Relaxed structures from a DFT study of N2O adsorbed on bare α-quartz SiO2(0001), closed by siloxane bridges

They can include metastable forms and reference structures, such as a clean host or a free molecule. Learned potentials proposed many of the starting structures, and made any amorphous part.

A slab (H14N2O78Si35), relaxed in r2SCAN+rVV10 with the first 56 atoms held:
129
Lattice="12.8783 0 0 -6.4392 11.153 0 0 0 25" pbc="T T F"
O 4.898 0.035 5
H 0.004 0.703 5.009
O 0.299 1.628 5
H 8.283 2.296 5.009
O 8.578 3.221 5
H 3.683 3.89 5.009
O 3.978 4.815 5
H -0.916 5.483 5.009
O -0.621 6.408 5
H 7.363 7.076 5.009
O 7.658 8.001 5
H 2.764 8.669 5.009
O 3.058 9.595 5
H -1.836 10.263 5.009
H 6.634 0.006 5.192
H 2.035 1.599 5.192
H 10.314 3.192 5.192
H 5.714 4.786 5.192
H 1.115 6.379 5.192
H -3.485 7.972 5.192
H 4.794 9.565 5.192
O 7.541 0.274 5.441
O 2.942 1.867 5.441
O -1.658 3.46 5.441
O 6.621 5.053 5.441
O 2.022 6.647 5.441
O -2.578 8.24 5.441
O 5.701 9.833 5.441
Si 4.106 0.968 6.098
Si -0.493 2.562 6.098
Si 7.786 4.155 6.098
Si 3.187 5.748 6.098
Si -1.413 7.341 6.098
Si 6.866 8.935 6.098
Si 2.267 10.528 6.098
O 9.677 0.513 6.697
O 5.077 2.107 6.697
O 0.478 3.7 6.697
O 8.757 5.293 6.697
O 4.157 6.887 6.697
O -0.442 8.48 6.697
O -5.042 10.073 6.697
O -0.869 1.538 7.291
O 7.41 3.131 7.291
O 2.81 4.724 7.291
O -1.789 6.317 7.291
O 6.49 7.911 7.291
O 1.891 9.504 7.291
O -2.709 11.097 7.291
Si 10.744 0.739 7.89
Si 6.144 2.333 7.89
Si 1.545 3.926 7.89
Si -3.054 5.519 7.89
Si 5.224 7.113 7.89
Si 0.625 8.706 7.89
Si -3.974 10.299 7.89
O 6.545 0.881 8.458
O 1.944 2.474 8.459
O 10.226 4.068 8.457
O 5.623 5.661 8.457
O 1.026 7.254 8.458
O -3.571 8.846 8.454
O 4.706 10.441 8.459
O 10.147 1.573 9.13
O 5.551 3.168 9.132
O 0.953 4.762 9.133
O -3.645 6.354 9.133
O 4.634 7.949 9.134
O 0.034 9.541 9.133
O -4.564 11.133 9.134
Si 1.863 1.48 9.72
Si 10.14 3.073 9.716
Si 5.54 4.668 9.718
Si 0.942 6.262 9.719
Si -3.656 7.855 9.716
Si 4.623 9.448 9.72
Si 0.023 11.041 9.719
O 7.706 0.242 10.689
O 0.552 1.583 10.671
O 3.107 1.835 10.69
O 8.83 3.181 10.667
O -1.493 3.42 10.687
O 4.229 4.773 10.669
O 6.784 5.019 10.688
O -0.371 6.37 10.668
O 2.185 6.614 10.691
O 7.909 7.967 10.664
O -2.413 8.209 10.686
O 3.311 9.553 10.67
O 5.866 9.803 10.691
O -1.289 11.145 10.669
Si 7.833 0.317 12.304
Si 0.511 1.429 12.296
Si 3.235 1.911 12.305
Si 8.786 3.025 12.291
Si -1.362 3.5 12.3
Si 4.189 4.62 12.295
Si 6.913 5.096 12.303
Si -0.411 6.211 12.293
Si 2.312 6.69 12.306
Si 7.868 7.806 12.288
Si -2.286 8.283 12.301
Si 3.268 9.398 12.295
Si 5.993 9.875 12.306
Si -1.33 10.991 12.294
O 8.866 1.474 12.706
O 4.266 3.068 12.708
O -0.33 4.657 12.695
O 7.95 6.253 12.693
O 3.343 7.846 12.709
O -1.255 9.438 12.707
O -5.853 11.031 12.711
O 3.763 0.494 12.856
O 6.38 0.596 12.935
O -0.837 2.085 12.857
O 1.781 2.188 12.937
O 7.44 3.679 12.852
O 10.061 3.782 12.933
O 2.842 5.274 12.857
O 5.461 5.378 12.934
O -1.762 6.864 12.851
O 0.857 6.97 12.935
O 6.521 8.458 12.853
O -3.74 8.56 12.934
O 1.922 10.055 12.856
O 4.539 10.155 12.937
N -2.897 5.141 15.546
O 8.806 5.071 15.491
N -1.774 5.205 15.601

A slab (H14N2O78Si35), relaxed in r2SCAN+rVV10 with the first 56 atoms held:
129
Lattice="12.8783 0 0 -6.4392 11.153 0 0 0 25" pbc="T T F"
O 4.898 0.035 5
H 0.004 0.703 5.009
O 0.299 1.628 5
H 8.283 2.296 5.009
O 8.578 3.221 5
H 3.683 3.89 5.009
O 3.978 4.815 5
H -0.916 5.483 5.009
O -0.621 6.408 5
H 7.363 7.076 5.009
O 7.658 8.001 5
H 2.764 8.669 5.009
O 3.058 9.595 5
H -1.836 10.263 5.009
H 6.634 0.006 5.192
H 2.035 1.599 5.192
H 10.314 3.192 5.192
H 5.714 4.786 5.192
H 1.115 6.379 5.192
H -3.485 7.972 5.192
H 4.794 9.565 5.192
O 7.541 0.274 5.441
O 2.942 1.867 5.441
O -1.658 3.46 5.441
O 6.621 5.053 5.441
O 2.022 6.647 5.441
O -2.578 8.24 5.441
O 5.701 9.833 5.441
Si 4.106 0.968 6.098
Si -0.493 2.562 6.098
Si 7.786 4.155 6.098
Si 3.187 5.748 6.098
Si -1.413 7.341 6.098
Si 6.866 8.935 6.098
Si 2.267 10.528 6.098
O 9.677 0.513 6.697
O 5.077 2.107 6.697
O 0.478 3.7 6.697
O 8.757 5.293 6.697
O 4.157 6.887 6.697
O -0.442 8.48 6.697
O -5.042 10.073 6.697
O -0.869 1.538 7.291
O 7.41 3.131 7.291
O 2.81 4.724 7.291
O -1.789 6.317 7.291
O 6.49 7.911 7.291
O 1.891 9.504 7.291
O -2.709 11.097 7.291
Si 10.744 0.739 7.89
Si 6.144 2.333 7.89
Si 1.545 3.926 7.89
Si -3.054 5.519 7.89
Si 5.224 7.113 7.89
Si 0.625 8.706 7.89
Si -3.974 10.299 7.89
O 6.547 0.881 8.454
O 1.949 2.474 8.455
O 10.225 4.067 8.456
O 5.624 5.66 8.457
O 1.024 7.254 8.458
O -3.575 8.846 8.456
O 4.704 10.439 8.456
O 10.155 1.574 9.134
O 5.556 3.168 9.135
O 0.954 4.761 9.134
O -3.648 6.353 9.132
O 4.629 7.946 9.132
O 0.034 9.542 9.133
O -4.565 11.134 9.133
Si 1.863 1.482 9.717
Si 10.142 3.075 9.718
Si 5.543 4.668 9.719
Si 0.943 6.261 9.719
Si -3.659 7.853 9.717
Si 4.619 9.446 9.716
Si 0.024 11.043 9.716
O 5.149 0.003 10.663
O 7.706 0.243 10.688
O 0.551 1.594 10.664
O 3.108 1.833 10.688
O 8.829 3.181 10.667
O -1.493 3.431 10.689
O 4.232 4.772 10.669
O 6.787 5.026 10.688
O -0.369 6.366 10.67
O 2.187 6.614 10.689
O 7.909 7.962 10.668
O -2.415 8.204 10.687
O 3.307 9.554 10.666
O 5.864 9.795 10.685
Si 7.833 0.319 12.303
Si 0.509 1.435 12.289
Si 3.233 1.911 12.303
Si 8.788 3.028 12.292
Si -1.366 3.505 12.304
Si 4.189 4.619 12.294
Si 6.914 5.101 12.303
Si -0.41 6.213 12.295
Si 2.314 6.691 12.304
Si 7.869 7.81 12.293
Si -2.282 8.284 12.301
Si 3.268 9.4 12.292
Si 5.993 9.878 12.3
Si -1.327 10.994 12.287
O 8.864 1.476 12.706
O 4.265 3.067 12.707
O -0.334 4.661 12.708
O 7.945 6.258 12.707
O 3.346 7.849 12.705
O -1.246 9.441 12.687
O -5.851 11.034 12.689
O 3.763 0.494 12.856
O 6.379 0.601 12.932
O -0.838 2.088 12.852
O 1.78 2.192 12.931
O 7.442 3.684 12.854
O 10.058 3.785 12.934
O 2.843 5.275 12.855
O 5.46 5.378 12.934
O -1.757 6.869 12.855
O 0.861 6.971 12.934
O 6.525 8.466 12.858
O -3.736 8.57 12.934
O 1.922 10.056 12.854
O 4.539 10.159 12.93
O -4.443 11.026 15.436
N -3.413 10.46 15.521
N -2.427 9.922 15.604
